Relaxed structures: I4/mcm Co2B(110) on I4/mmm La2BiO2(101)

4 cells of Co2B(110) on 2 of La2BiO2(101), with [1-1-1] along [010]; the film is strained by +3.2% and −2.0% in the plane and −0.7% along its normal. The learned potential PET-MAD placed the film on the substrate, for up to three pairs of terminations. DFT then relaxed up to 6 Å on each side of the interface, with the rest of the substrate held and the rest of the film rigid, and the same atoms of each slab alone.

The interface (32 B, 6 Bi, 64 Co, 12 La and 12 O atoms), relaxed in r2SCAN+rVV10:
126
Lattice="4.0578 0 0 0 14.7004 0 0 0 38.4" pbc="T T F"
O 2.028 6.862 6.774
O 4.057 14.212 6.774
La 2.027 0.541 7.193
La 4.056 7.891 7.193
La 2.028 5.131 8.455
La 4.056 12.481 8.455
O 4.055 6.286 8.733
O 2.026 13.636 8.733
Bi 4.056 2.416 9.301
Bi 2.027 9.767 9.301
O 2.029 5.722 10.675
O 0 13.072 10.675
La 4.057 6.882 11.105
La 2.028 14.232 11.105
La 2.109 3.813 12.222
La 3.949 11.18 12.244
O 0.074 5.003 12.532
O 1.927 12.371 12.563
Bi 4.033 1.117 13.692
Bi 2.013 8.47 13.684
O 2.194 4.47 14.535
O 3.84 11.818 14.561
La 0.158 5.606 14.802
La 1.82 12.967 14.841
La 2.414 2.936 16.414
La 3.553 10.235 16.389
O 0.35 4.058 16.654
O 1.56 11.375 16.704
Bi 1.104 7.283 17.406
Bi 0.703 14.657 17.373
Co 1.063 11.868 18.64
Co 0.803 4.488 18.69
Co 2.856 0.83 18.933
Co 2.853 5.75 18.93
Co 3.018 8.222 18.942
Co 3.025 13.084 18.91
Co 0.808 2.077 19.018
Co 0.982 9.442 19.002
Co 2.829 3.286 19.907
Co 2.998 10.657 19.919
Co 0.873 6.947 20.036
Co 0.888 14.302 20.036
B 0.804 3.399 20.524
B 3.942 5.075 20.514
B 0.942 10.757 20.515
B 4.027 12.429 20.531
B 1.873 1.436 20.604
B 2.917 6.983 20.59
B 1.98 8.762 20.614
B 2.911 14.326 20.593
Co 1.962 12.471 21.134
Co 3.887 1.476 21.174
Co 1.889 5.11 21.156
Co 3.98 8.836 21.182
Co 1.89 0.241 22.317
Co 1.88 2.681 22.289
Co 3.896 3.915 22.287
Co 3.943 6.332 22.294
Co 1.896 7.584 22.311
Co 1.935 10.028 22.288
Co 3.956 11.266 22.283
Co 3.942 13.687 22.293
Co 3.93 1.457 23.479
Co 1.902 5.128 23.465
Co 3.942 8.809 23.483
Co 1.91 12.479 23.463
B 1.905 1.455 24.036
B 0.89 3.293 24.036
B 3.934 5.13 24.036
B 2.919 6.968 24.036
B 1.905 8.806 24.036
B 0.89 10.643 24.036
B 3.934 12.481 24.036
B 2.919 14.318 24.036
Co 2.919 3.293 24.599
Co 0.89 6.968 24.599
Co 2.919 10.643 24.599
Co 0.89 14.318 24.599
Co 2.908 0.836 25.762
Co 0.901 2.074 25.762
Co 0.879 4.511 25.762
Co 2.93 5.75 25.762
Co 2.908 8.186 25.762
Co 0.901 9.425 25.762
Co 0.879 11.861 25.762
Co 2.93 13.1 25.762
Co 2.919 3.293 26.925
Co 0.89 6.968 26.925
Co 2.919 10.643 26.925
Co 0.89 14.318 26.925
B 1.905 1.455 27.488
B 0.89 3.293 27.488
B 3.934 5.13 27.488
B 2.919 6.968 27.488
B 1.905 8.806 27.488
B 0.89 10.643 27.488
B 3.934 12.481 27.488
B 2.919 14.318 27.488
Co 3.934 1.455 28.051
Co 1.905 5.13 28.051
Co 3.934 8.806 28.051
Co 1.905 12.481 28.051
Co 1.915 0.237 29.214
Co 1.894 2.674 29.214
Co 3.944 3.912 29.214
Co 3.923 6.349 29.214
Co 1.915 7.587 29.214
Co 1.894 10.024 29.214
Co 3.944 11.262 29.214
Co 3.923 13.699 29.214
Co 3.934 1.455 30.377
Co 1.905 5.13 30.377
Co 3.934 8.806 30.377
Co 1.905 12.481 30.377
B 1.905 1.455 30.939
B 0.89 3.293 30.939
B 3.934 5.13 30.939
B 2.919 6.968 30.939
B 1.905 8.806 30.939
B 0.89 10.643 30.939
B 3.934 12.481 30.939
B 2.919 14.318 30.939
Co 2.919 3.293 31.502
Co 0.89 6.968 31.502
Co 2.919 10.643 31.502
Co 0.89 14.318 31.502

The slab of I4/mmm La2BiO2(101) alone (6 Bi, 12 La and 12 O atoms), relaxed in r2SCAN+rVV10:
30
Lattice="4.0578 0 0 0 14.7004 0 0 0 23.04" pbc="T T F"
O 2.028 6.862 6.583
O 4.057 14.212 6.583
La 2.027 0.541 7.001
La 4.056 7.891 7.001
La 2.028 5.131 8.263
La 4.056 12.481 8.263
O 4.055 6.286 8.541
O 2.026 13.636 8.541
Bi 4.056 2.416 9.11
Bi 2.027 9.767 9.11
O 2.029 5.722 10.483
O 0 13.072 10.483
La 4.057 6.882 10.913
La 2.028 14.232 10.913
La 2.028 3.845 11.985
La 4.057 11.195 11.985
O 4.057 5.022 12.307
O 2.028 12.372 12.307
Bi 4.057 1.135 13.579
Bi 2.028 8.485 13.578
O 2.029 4.42 14.263
O 0 11.77 14.263
La 4.057 5.628 14.623
La 2.029 12.978 14.623
La 2.028 3.061 16.129
La 0 10.411 16.129
O 0 4.082 16.337
O 2.029 11.432 16.337
Bi 0 0.305 16.445
Bi 2.029 7.655 16.445

The strained slab of I4/mcm Co2B(110) alone (32 B and 64 Co atoms), relaxed in r2SCAN+rVV10:
96
Lattice="4.0578 0 0 0 14.7004 0 0 0 25.92" pbc="T T F"
Co 2.812 0.861 6.723
Co 0.742 2.084 6.723
Co 0.783 4.536 6.723
Co 2.771 5.759 6.723
Co 2.812 8.211 6.723
Co 0.742 9.434 6.723
Co 0.783 11.886 6.723
Co 2.771 13.109 6.723
Co 2.792 3.31 7.63
Co 0.763 6.985 7.63
Co 2.792 10.66 7.63
Co 0.763 14.335 7.63
B 1.777 1.473 8.367
B 0.763 3.31 8.37
B 3.806 5.148 8.367
B 2.792 6.985 8.37
B 1.777 8.823 8.367
B 0.763 10.66 8.37
B 3.806 12.498 8.367
B 2.792 14.335 8.37
Co 3.806 1.472 8.938
Co 1.777 5.147 8.938
Co 3.806 8.822 8.938
Co 1.777 12.498 8.938
Co 1.774 0.261 10.076
Co 1.78 2.684 10.076
Co 3.803 3.936 10.076
Co 3.808 6.359 10.076
Co 1.774 7.611 10.076
Co 1.78 10.034 10.076
Co 3.803 11.286 10.076
Co 3.808 13.709 10.076
Co 3.805 1.472 11.256
Co 1.776 5.147 11.256
Co 3.805 8.822 11.256
Co 1.776 12.497 11.256
B 1.776 1.471 11.816
B 0.762 3.309 11.816
B 3.805 5.146 11.816
B 2.791 6.984 11.816
B 1.776 8.822 11.816
B 0.762 10.659 11.816
B 3.805 12.497 11.816
B 2.791 14.334 11.816
Co 2.791 3.309 12.379
Co 0.762 6.984 12.379
Co 2.791 10.659 12.379
Co 0.762 14.334 12.379
Co 2.78 0.852 13.541
Co 0.772 2.091 13.541
Co 0.751 4.527 13.541
Co 2.801 5.766 13.541
Co 2.78 8.203 13.541
Co 0.772 9.441 13.541
Co 0.751 11.878 13.541
Co 2.801 13.116 13.541
Co 2.791 3.309 14.704
Co 0.762 6.984 14.704
Co 2.791 10.659 14.704
Co 0.762 14.334 14.704
B 1.776 1.471 15.267
B 0.762 3.309 15.267
B 3.805 5.146 15.267
B 2.791 6.984 15.267
B 1.776 8.822 15.267
B 0.762 10.659 15.267
B 3.805 12.497 15.267
B 2.791 14.334 15.267
Co 3.805 1.471 15.83
Co 1.776 5.146 15.83
Co 3.805 8.822 15.83
Co 1.776 12.497 15.83
Co 1.787 0.253 16.993
Co 1.765 2.69 16.993
Co 3.816 3.928 16.993
Co 3.794 6.365 16.993
Co 1.787 7.603 16.993
Co 1.765 10.04 16.993
Co 3.816 11.278 16.993
Co 3.794 13.715 16.993
Co 3.805 1.471 18.156
Co 1.776 5.146 18.156
Co 3.805 8.822 18.156
Co 1.776 12.497 18.156
B 1.776 1.471 18.719
B 0.762 3.309 18.719
B 3.805 5.146 18.719
B 2.791 6.984 18.719
B 1.776 8.822 18.719
B 0.762 10.659 18.719
B 3.805 12.497 18.719
B 2.791 14.334 18.719
Co 2.791 3.309 19.282
Co 0.762 6.984 19.282
Co 2.791 10.659 19.282
Co 0.762 14.334 19.282

The interface (32 B, 6 Bi, 64 Co, 12 La and 12 O atoms), relaxed in r2SCAN+rVV10:
126
Lattice="4.0578 0 0 0 14.7004 0 0 0 38.4" pbc="T T F"
Bi 4.054 3.016 7.148
Bi 2.025 10.366 7.148
O 2.03 6.595 7.267
O 0.001 13.945 7.267
La 2.03 0.27 7.45
La 0.001 7.62 7.45
La 2.029 5.018 8.946
La 0 12.368 8.946
O 0.001 6.211 9.303
O 2.03 13.561 9.303
Bi 0.001 2.225 10.057
Bi 2.03 9.575 10.057
O 2.03 5.646 11.287
O 0.002 12.996 11.287
La 0 6.804 11.559
La 2.029 14.154 11.559
La 1.944 3.922 12.824
La 0.015 11.281 12.835
O 3.968 5.073 13.229
O 2.045 12.431 13.235
Bi 3.908 1.086 14.096
Bi 2.04 8.435 14.107
O 1.848 4.523 15.162
O 0.031 11.869 15.161
La 3.852 5.678 15.521
La 2.088 13.025 15.546
La 1.659 2.572 16.46
La 0.146 9.915 16.476
O 3.854 3.876 17.086
O 1.969 11.236 17.083
Co 0.784 4.742 18.643
Co 0.826 12.078 18.628
Co 0.832 14.501 18.644
Co 2.882 0.976 18.734
Co 0.733 7.156 18.662
Co 2.727 8.297 18.725
Co 2.939 3.465 18.768
Co 2.822 10.806 18.759
Co 2.763 5.946 19.61
Co 2.869 13.308 19.587
Co 0.829 2.238 19.785
Co 0.74 9.604 19.785
B 1.804 4.082 20.33
B 0.828 13.276 20.349
B 3.91 0.398 20.396
B 2.816 2.311 20.41
B 0.758 5.94 20.357
B 3.814 7.767 20.388
B 2.772 9.651 20.392
B 1.772 11.456 20.369
Co 3.841 4.135 20.93
Co 3.823 11.49 20.933
Co 1.845 0.397 20.96
Co 1.775 7.762 20.955
Co 3.834 1.642 22.096
Co 1.788 2.896 22.105
Co 1.782 5.314 22.084
Co 3.815 6.566 22.088
Co 3.803 8.991 22.096
Co 1.765 10.246 22.099
Co 1.799 12.664 22.083
Co 3.847 13.914 22.085
Co 1.794 0.431 23.271
Co 3.815 4.114 23.261
Co 1.787 7.78 23.266
Co 3.813 11.464 23.253
B 3.816 0.433 23.83
B 2.802 2.27 23.83
B 1.787 4.108 23.83
B 0.773 5.945 23.83
B 3.816 7.783 23.83
B 2.802 9.62 23.83
B 1.787 11.458 23.83
B 0.773 13.295 23.83
Co 0.773 2.27 24.393
Co 2.802 5.945 24.393
Co 0.773 9.62 24.393
Co 2.802 13.295 24.393
Co 2.813 1.052 25.556
Co 2.791 3.489 25.556
Co 0.784 4.727 25.556
Co 0.762 7.164 25.556
Co 2.813 8.402 25.556
Co 2.791 10.839 25.556
Co 0.784 12.077 25.556
Co 0.762 14.514 25.556
Co 0.773 2.27 26.719
Co 2.802 5.945 26.719
Co 0.773 9.62 26.719
Co 2.802 13.295 26.719
B 3.816 0.433 27.282
B 2.802 2.27 27.282
B 1.787 4.108 27.282
B 0.773 5.945 27.282
B 3.816 7.783 27.282
B 2.802 9.62 27.282
B 1.787 11.458 27.282
B 0.773 13.295 27.282
Co 1.787 0.433 27.845
Co 3.816 4.108 27.845
Co 1.787 7.783 27.845
Co 3.816 11.458 27.845
Co 3.805 1.651 29.008
Co 1.798 2.889 29.008
Co 1.776 5.326 29.008
Co 3.827 6.564 29.008
Co 3.805 9.001 29.008
Co 1.798 10.239 29.008
Co 1.776 12.676 29.008
Co 3.827 13.914 29.008
Co 1.787 0.433 30.171
Co 3.816 4.108 30.171
Co 1.787 7.783 30.171
Co 3.816 11.458 30.171
B 3.816 0.433 30.734
B 2.802 2.27 30.734
B 1.787 4.108 30.734
B 0.773 5.945 30.734
B 3.816 7.783 30.734
B 2.802 9.62 30.734
B 1.787 11.458 30.734
B 0.773 13.295 30.734
Co 0.773 2.27 31.297
Co 2.802 5.945 31.297
Co 0.773 9.62 31.297
Co 2.802 13.295 31.297

The slab of I4/mmm La2BiO2(101) alone (6 Bi, 12 La and 12 O atoms), relaxed in r2SCAN+rVV10:
30
Lattice="4.0578 0 0 0 14.7004 0 0 0 23.04" pbc="T T F"
Bi 4.054 3.016 6.586
Bi 2.025 10.366 6.586
O 2.03 6.595 6.706
O 0.001 13.945 6.706
La 2.03 0.27 6.888
La 0.001 7.62 6.888
La 2.029 5.018 8.385
La 0 12.368 8.385
O 0.001 6.211 8.742
O 2.03 13.561 8.742
Bi 0.001 2.225 9.496
Bi 2.03 9.575 9.496
O 2.03 5.646 10.725
O 0.002 12.996 10.725
La 0 6.804 10.997
La 2.029 14.154 10.997
La 2.03 3.805 12.175
La 0.001 11.155 12.175
O 0.001 4.967 12.576
O 2.03 12.317 12.576
Bi 0.001 1.03 13.782
Bi 2.03 8.38 13.781
O 2.03 4.495 14.489
O 0.001 11.845 14.489
La 0.001 5.645 14.765
La 2.03 12.996 14.765
La 2.03 2.807 15.952
La 0.001 10.157 15.952
O 0.001 3.852 16.402
O 2.03 11.202 16.402

The interface (32 B, 6 Bi, 64 Co, 12 La and 12 O atoms), relaxed in r2SCAN+rVV10:
126
Lattice="4.0578 0 0 0 14.7004 0 0 0 38.4" pbc="T T F"
O 2.028 6.862 6.774
O 4.057 14.212 6.774
La 2.027 0.541 7.193
La 4.056 7.891 7.193
La 2.028 5.131 8.455
La 4.056 12.481 8.455
O 4.055 6.286 8.733
O 2.026 13.636 8.733
Bi 4.056 2.416 9.302
Bi 2.027 9.767 9.302
O 2.029 5.722 10.675
O 0 13.072 10.675
La 4.057 6.882 11.105
La 2.028 14.232 11.105
La 2.033 3.88 12.326
La 0.001 11.213 12.29
O 0.004 5.075 12.605
O 2.03 12.402 12.569
Bi 4.054 1.143 13.688
Bi 2.047 8.545 13.738
O 2.04 4.501 14.582
O 4.055 11.891 14.572
La 2.033 13.076 14.844
La 0.006 5.622 14.946
O 0.026 3.918 16.43
La 2.059 2.891 16.491
La 4.033 10.485 16.509
O 2.014 11.558 16.696
Bi 0.082 14.338 17.338
Bi 1.867 7.511 17.426
Co 2.085 12.591 18.676
Co 1.898 5.17 19.016
Co 3.869 8.717 18.989
Co 3.991 1.506 19.073
B 0.016 12.321 19.424
B 1.946 1.582 19.481
B 0.97 3.281 19.493
B 1.837 9.103 19.464
B 0.886 10.663 19.505
B 2.867 14.503 19.512
B 3.962 5.157 19.56
B 3.102 6.821 19.561
Co 2.942 10.702 20.016
Co 0.92 14.279 20.048
Co 2.997 3.361 20.057
Co 0.988 7.013 20.129
Co 2.981 13.132 21.127
Co 2.926 8.211 21.215
Co 0.956 11.894 21.216
Co 2.958 0.873 21.263
Co 0.926 2.117 21.27
Co 0.949 4.528 21.259
Co 2.97 5.772 21.302
Co 0.891 9.47 21.257
Co 2.962 3.324 22.403
Co 0.929 7.007 22.428
Co 2.951 10.685 22.37
Co 0.927 14.336 22.378
B 3.97 12.52 22.944
B 2.959 14.329 22.944
B 1.945 1.477 22.985
B 0.931 3.326 22.985
B 3.988 5.15 22.993
B 2.954 7.021 22.983
B 1.937 8.84 22.97
B 0.918 10.695 22.968
Co 3.975 1.478 23.541
Co 3.956 8.85 23.542
Co 1.952 12.518 23.532
Co 1.947 5.159 23.554
Co 1.953 0.27 24.704
Co 1.931 2.707 24.704
Co 3.982 3.945 24.704
Co 3.96 6.382 24.704
Co 1.953 7.62 24.704
Co 1.931 10.057 24.704
Co 3.982 11.295 24.704
Co 3.96 13.732 24.704
Co 3.971 1.489 25.867
Co 1.942 5.164 25.867
Co 3.971 8.839 25.867
Co 1.942 12.514 25.867
B 1.942 1.489 26.43
B 0.928 3.326 26.43
B 3.971 5.164 26.43
B 2.957 7.001 26.43
B 1.942 8.839 26.43
B 0.928 10.676 26.43
B 3.971 12.514 26.43
B 2.957 14.351 26.43
Co 2.957 3.326 26.993
Co 0.928 7.001 26.993
Co 2.957 10.676 26.993
Co 0.928 14.351 26.993
Co 2.946 0.87 28.156
Co 0.939 2.108 28.156
Co 0.917 4.545 28.156
Co 2.967 5.783 28.156
Co 2.946 8.22 28.156
Co 0.939 9.458 28.156
Co 0.917 11.895 28.156
Co 2.967 13.133 28.156
Co 2.957 3.326 29.319
Co 0.928 7.001 29.319
Co 2.957 10.676 29.319
Co 0.928 14.351 29.319
B 1.942 1.489 29.882
B 0.928 3.326 29.882
B 3.971 5.164 29.882
B 2.957 7.001 29.882
B 1.942 8.839 29.882
B 0.928 10.676 29.882
B 3.971 12.514 29.882
B 2.957 14.351 29.882
Co 3.971 1.489 30.445
Co 1.942 5.164 30.445
Co 3.971 8.839 30.445
Co 1.942 12.514 30.445
Co 1.953 0.27 31.608
Co 1.931 2.707 31.608
Co 3.982 3.945 31.608
Co 3.96 6.382 31.608
Co 1.953 7.62 31.608
Co 1.931 10.057 31.608
Co 3.982 11.295 31.608
Co 3.96 13.732 31.608

The strained slab of I4/mcm Co2B(110) alone (32 B and 64 Co atoms), relaxed in r2SCAN+rVV10:
96
Lattice="4.0578 0 0 0 14.7004 0 0 0 25.92" pbc="T T F"
Co 3.896 1.458 6.686
Co 1.867 5.133 6.686
Co 3.896 8.808 6.686
Co 1.867 12.483 6.686
B 1.896 1.626 7.197
B 1.017 3.246 7.195
B 3.925 5.301 7.197
B 3.046 6.921 7.195
B 1.896 8.976 7.197
B 1.017 10.596 7.195
B 3.925 12.651 7.197
B 3.046 14.271 7.195
Co 3.054 3.391 7.7
Co 1.025 7.066 7.7
Co 3.054 10.741 7.7
Co 1.025 14.416 7.7
Co 2.957 0.874 8.9
Co 0.926 2.128 8.947
Co 0.929 4.549 8.9
Co 2.955 5.803 8.947
Co 2.957 8.224 8.9
Co 0.926 9.478 8.947
Co 0.929 11.899 8.9
Co 2.955 13.153 8.947
Co 2.961 3.353 10.063
Co 0.932 7.028 10.063
Co 2.961 10.703 10.063
Co 0.932 14.378 10.063
B 0.93 3.356 10.648
B 2.958 7.031 10.648
B 0.93 10.706 10.648
B 2.958 14.381 10.648
B 1.951 1.507 10.652
B 3.979 5.182 10.652
B 1.951 8.857 10.652
B 3.979 12.532 10.652
Co 3.972 1.512 11.213
Co 1.943 5.187 11.213
Co 3.972 8.862 11.213
Co 1.943 12.537 11.213
Co 1.96 0.292 12.379
Co 1.938 2.729 12.379
Co 3.989 3.967 12.379
Co 3.967 6.404 12.379
Co 1.96 7.643 12.379
Co 1.938 10.079 12.379
Co 3.989 11.318 12.379
Co 3.967 13.755 12.379
Co 3.978 1.511 13.541
Co 1.949 5.186 13.541
Co 3.978 8.861 13.541
Co 1.949 12.536 13.541
B 1.949 1.511 14.104
B 0.935 3.348 14.104
B 3.978 5.186 14.104
B 2.964 7.023 14.104
B 1.949 8.861 14.104
B 0.935 10.699 14.104
B 3.978 12.536 14.104
B 2.964 14.374 14.104
Co 2.964 3.348 14.667
Co 0.935 7.023 14.667
Co 2.964 10.699 14.667
Co 0.935 14.374 14.667
Co 2.953 0.892 15.83
Co 0.946 2.13 15.83
Co 0.924 4.567 15.83
Co 2.974 5.805 15.83
Co 2.953 8.242 15.83
Co 0.946 9.48 15.83
Co 0.924 11.917 15.83
Co 2.974 13.155 15.83
Co 2.964 3.348 16.993
Co 0.935 7.023 16.993
Co 2.964 10.699 16.993
Co 0.935 14.374 16.993
B 1.949 1.511 17.556
B 0.935 3.348 17.556
B 3.978 5.186 17.556
B 2.964 7.023 17.556
B 1.949 8.861 17.556
B 0.935 10.699 17.556
B 3.978 12.536 17.556
B 2.964 14.374 17.556
Co 3.978 1.511 18.119
Co 1.949 5.186 18.119
Co 3.978 8.861 18.119
Co 1.949 12.536 18.119
Co 1.96 0.292 19.282
Co 1.938 2.729 19.282
Co 3.989 3.967 19.282
Co 3.967 6.404 19.282
Co 1.96 7.643 19.282
Co 1.938 10.079 19.282
Co 3.989 11.318 19.282
Co 3.967 13.755 19.282
